Relaxed crystal structures

CaPb4Te5 (I4/mmm), relaxed in r2SCAN+rVV10:
{"group": "I4/mmm", "cell": {"a": 4.573, "c": 32.371}, "sites": [["Ca", "2a", 0, 0, 0], ["Pb", "4e", 0, 0, 0.1999], ["Pb", "4e", 0, 0, 0.4003], ["Te", "4e", 0, 0, 0.0986], ["Te", "4e", 0, 0, 0.2999], ["Te", "2b", 0, 0, 0.5]]}

CaPb4Te5 (C2/m), relaxed in r2SCAN+rVV10:
{"group": "C2/m", "cell": {"a": 15.181, "b": 4.57, "c": 11.216, "beta": 119.55}, "sites": [["Ca", "2a", 0, 0, 0], ["Pb", "4i", 0.3993, 0, 0.6002], ["Pb", "4i", 0.8007, 0, 0.1991], ["Te", "4i", 0.1983, 0, 0.2959], ["Te", "4i", 0.5969, 0, 0.9017], ["Te", "2c", 0, 0, 0.5]]}

BaPb4Te5 (Immm), relaxed in r2SCAN:
{"group": "Immm", "cell": {"a": 4.69, "b": 6.656, "c": 23.566}, "sites": [["Ba", "2a", 0, 0, 0], ["Pb", "4i", 0, 0, 0.2028], ["Pb", "4i", 0, 0, 0.3981], ["Te", "2d", 0.5, 0, 0.5], ["Te", "4j", 0.5, 0, 0.1083], ["Te", "4j", 0.5, 0, 0.3021]]}

SrPb4Te5 (Immm), relaxed in r2SCAN+rVV10:
{"group": "Immm", "cell": {"a": 4.619, "b": 6.522, "c": 23.124}, "sites": [["Sr", "2a", 0, 0, 0], ["Pb", "4i", 0, 0, 0.2012], ["Pb", "4i", 0, 0, 0.3993], ["Te", "2d", 0.5, 0, 0.5], ["Te", "4j", 0.5, 0, 0.1027], ["Te", "4j", 0.5, 0, 0.3007]]}

SrPb4Te5 (I4/mmm), relaxed in r2SCAN+rVV10:
{"group": "I4/mmm", "cell": {"a": 4.613, "c": 32.729}, "sites": [["Sr", "2a", 0, 0, 0], ["Pb", "4e", 0, 0, 0.2005], ["Pb", "4e", 0, 0, 0.399], ["Te", "4e", 0, 0, 0.1016], ["Te", "4e", 0, 0, 0.3001], ["Te", "2b", 0, 0, 0.5]]}

SrPb4Te5 (R-3m), relaxed in r2SCAN+rVV10:
{"group": "R-3m", "cell": {"a": 4.617, "c": 113.073}, "sites": [["Sr", "6c", 0, 0, 0.3507], ["Pb", "6c", 0, 0, 0.0514], ["Pb", "6c", 0, 0, 0.1502], ["Pb", "6c", 0, 0, 0.249], ["Pb", "6c", 0, 0, 0.4506], ["Te", "3a", 0, 0, 0], ["Te", "6c", 0, 0, 0.1008], ["Te", "6c", 0, 0, 0.1996], ["Te", "6c", 0, 0, 0.2986], ["Te", "6c", 0, 0, 0.4012], ["Te", "3b", 0, 0, 0.5]]}
